Relaxed crystal structures

SrAu2Ga2 (I4/mmm), relaxed in r2SCAN:
{"group": "I4/mmm", "cell": {"a": 4.581, "c": 10.26}, "sites": [["Sr", "2a", 0, 0, 0], ["Au", "4d", 0, 0.5, 0.25], ["Ga", "4e", 0, 0, 0.3741]]}

Mg2Au2Ga (P-3m1), relaxed in r2SCAN:
{"group": "P-3m1", "cell": {"a": 4.41, "c": 5.675}, "sites": [["Ga", "1a", 0, 0, 0], ["Au", "2d", "1/3", "2/3", 0.1668], ["Mg", "2d", "1/3", "2/3", 0.6536]]}

NaAu2Ga2 (I4/mmm), relaxed in r2SCAN:
{"group": "I4/mmm", "cell": {"a": 4.61, "c": 9.668}, "sites": [["Na", "2a", 0, 0, 0], ["Au", "4d", 0, 0.5, 0.25], ["Ga", "4e", 0, 0, 0.3692]]}

LiAuGa (Fmmm), relaxed in r2SCAN:
{"group": "Fmmm", "cell": {"a": 9.309, "b": 8.113, "c": 5.493}, "sites": [["Au", "8f", 0.25, 0.25, 0.25], ["Ga", "8g", 0.1382, 0, 0], ["Li", "8h", 0, 0.3238, 0]]}

NaAu2Ga2 (Pmmn), no spin, relaxed in r2SCAN:
{"group": "Pmmn", "origin": 2, "cell": {"a": 4.612, "b": 8.666, "c": 4.996}, "sites": [["Na", "2a", 0.25, 0.25, 0.2731], ["Au", "4e", 0.25, 0.4967, 0.8298], ["Ga", "4e", 0.25, 0.6016, 0.3393]]}

NaAu2Ga2 (C2/m), relaxed in r2SCAN:
{"group": "C2/m", "cell": {"a": 14.439, "b": 8.72, "c": 4.945, "beta": 105.79}, "sites": [["Na", "2a", 0, 0, 0], ["Na", "4i", 0.3392, 0, 0.3016], ["Au", "4h", 0, 0.2383, 0.5], ["Au", "8j", 0.1621, 0.2479, 0.2737], ["Ga", "4g", 0, 0.3534, 0], ["Ga", "8j", 0.1757, 0.1488, 0.7878]]}

KAu2Ga2 (Pmmn), relaxed in r2SCAN:
{"group": "Pmmn", "origin": 2, "cell": {"a": 4.696, "b": 9.707, "c": 4.892}, "sites": [["K", "2a", 0.25, 0.25, 0.2591], ["Au", "4e", 0.25, 0.4958, 0.8113], ["Ga", "4e", 0.25, 0.606, 0.3122]]}

Na3Au5Ga7 (C2), no spin, relaxed in r2SCAN:
{"group": "C2", "cell": {"a": 13.972, "b": 8.825, "c": 4.998, "beta": 103.23}, "sites": [["Na", "2a", 0, 0, 0], ["Na", "4c", 0.3335, -0.0082, 0.3023], ["Au", "2b", 0, 0.2317, 0.5], ["Ga", "2b", 0, 0.7565, 0.5], ["Au", "4c", 0.1664, 0.2446, 0.2696], ["Au", "4c", 0.1572, 0.7519, 0.2967], ["Ga", "2a", 0, 0.3438, 0], ["Ga", "2a", 0, 0.6345, 0], ["Ga", "4c", 0.1763, 0.1448, 0.781], ["Ga", "4c", 0.1709, 0.8485, 0.8148]]}

NaAu3Ga (Pmn21), no spin, relaxed in r2SCAN:
{"group": "Pmn2_1", "cell": {"a": 4.515, "b": 4.869, "c": 9.605}, "sites": [["Na", "2a", 0, 0.2453, 0], ["Au", "2a", 0, 0.8237, 0.2582], ["Au", "2a", 0, 0.8278, 0.756], ["Ga", "2a", 0, 0.3338, 0.3506], ["Au", "2a", 0, 0.3369, 0.6052]]}

Na3Au7Ga5 (C2), no spin, relaxed in r2SCAN:
{"group": "C2", "cell": {"a": 14.391, "b": 8.805, "c": 4.95, "beta": 105.95}, "sites": [["Na", "2a", 0, 0, 0], ["Na", "4c", 0.3557, 0.0143, 0.3394], ["Au", "2b", 0, 0.2316, 0.5], ["Au", "2b", 0, 0.7974, 0.5], ["Au", "4c", 0.1619, 0.2455, 0.2727], ["Au", "4c", 0.1656, 0.781, 0.2843], ["Ga", "2a", 0, 0.3496, 0], ["Au", "2a", 0, 0.6271, 0], ["Ga", "4c", 0.18, 0.157, 0.7943], ["Ga", "4c", 0.1774, 0.865, 0.7967]]}

SrAu2Ga2 (Pmmn), relaxed in r2SCAN:
{"group": "Pmmn", "origin": 2, "cell": {"a": 4.662, "b": 9.688, "c": 4.8}, "sites": [["Sr", "2a", 0.25, 0.25, 0.2616], ["Au", "4e", 0.25, 0.4973, 0.8047], ["Ga", "4e", 0.25, 0.6158, 0.3021]]}
